Li2CaI4 (Cmmm)

Li2CaI4 was modelled from Na2CdBr4 (Cmmm; itself a constructed crystal) by replacing Br by I, then replacing Na by Li, then replacing Cd by Ca.

The geometry is from r2SCAN (our DFT code, 500 eV cutoff) under symmetry constraints. Single-point runs followed with the hybrid HSE06 (our DFT code) and the hybrid HISS+SOC (our DFT code). Values from PBEsol (our DFT code) follow a separate relaxation.

Computing times, on virtual CPUs of a shared AMD EPYC server
Method | k-points | One run
r2SCAN (our DFT code) | 4×4×6 | 44 s on 1 CPU
PBEsol (our DFT code) | 4×4×6 | 29 s on 1 CPU
r2SCAN+D3(BJ) (our DFT code) | 4×4×6 | 22 s on 1 CPU
HSE06 (our DFT code) | 2×2×3 | 33 s on 1 CPU
HISS+SOC (our DFT code) | 2×2×3 | 1.7 min on 2 CPUs
HSE06+BSE (VASP) | 5×5×8 | not given
One run is the wall time to compute the 7-atom cell from scratch, at fixed geometry with those k-points, plus any analysis of its bands, orbitals and charges, which differs between methods. The time of a method with +BSE in its name includes its semilocal bands and screening, but not the run whose gap it borrows.

The formation energy's elemental references include the I2 molecule. HISS is a doubly range-separated hybrid on PBE, with exact exchange only at middle range.

Property | Method and value
Band gap (eV) | r2SCAN gives 4.32, HSE06 gives 4.92, PBEsol gives 3.60, HISS+SOC gives 4.95
Formation energy (eV/atom) | r2SCAN gives −1.705, PBEsol gives −1.566
Volume per atom (Å³) | r2SCAN gives 33.53, PBEsol gives 31.49
Mean static permittivity | r2SCAN gives 23.0, PBEsol gives 13.5
Bulk modulus (GPa) | PBEsol gives 17
Harmonic-mean electron mass (m_e) | r2SCAN gives 0.725, PBEsol gives 0.650
Harmonic-mean hole mass (m_e) | r2SCAN gives 0.74, PBEsol gives 0.63

In r2SCAN the gap is direct; the valence edge is mainly I p; the conduction edge is mainly Ca d. The machine-learned potential PET-OMAD-S+D3(BJ) disagrees on the volume per atom, giving 28.91 Å³. HLE17 in the program VASP has no result, as it failed a test of convergence. Excitons were added by the Bethe-Salpeter equation (HSE06+BSE, in VASP), on r2SCAN bands moved rigidly to the gap of HSE06. In tests, such excitons' binding energies lay 10 to 90% above those of published calculations. The ions are held still. In a polar crystal their screening weakens the real binding, at times severalfold if it is well under 1 eV. The equation's k-mesh and limited bands can put its refractive index 5% off, or 10% near the absorption edge. HSE06's gap is often 1 to 3 eV too narrow in a wide-gap crystal, and about 1 eV in a thin film, which puts the excitons too low by as much, and an index up to 15% too high. In HSE06+BSE, the lowest direct exciton's binding energy is 0.67 eV, the lowest bright exciton's energy is 4.26 eV and the mean refractive index at 589 nm is 2.10. The binding energy counts from the smallest direct gap, and that exciton is bright.

At 0 K, r2SCAN finds no imaginary vibration at the zone centre.

The crystal is orthorhombic (Cmmm). Its primitive cell in fractional coordinates:
a, b, c = 7.54, 7.54, 4.391 Å; α, β, γ = 90°, 90°, 109.89°
Li 0 0.5 0
Li 0.5 0 0
I 0.246 0.246 0
I 0.754 0.754 0
I 0.7519 0.2481 0.5
I 0.2481 0.7519 0.5
Ca 0.5 0.5 0.5

Li has 6 I at 3.08 to 3.09 Å; Ca has 6 I at 3.11 Å.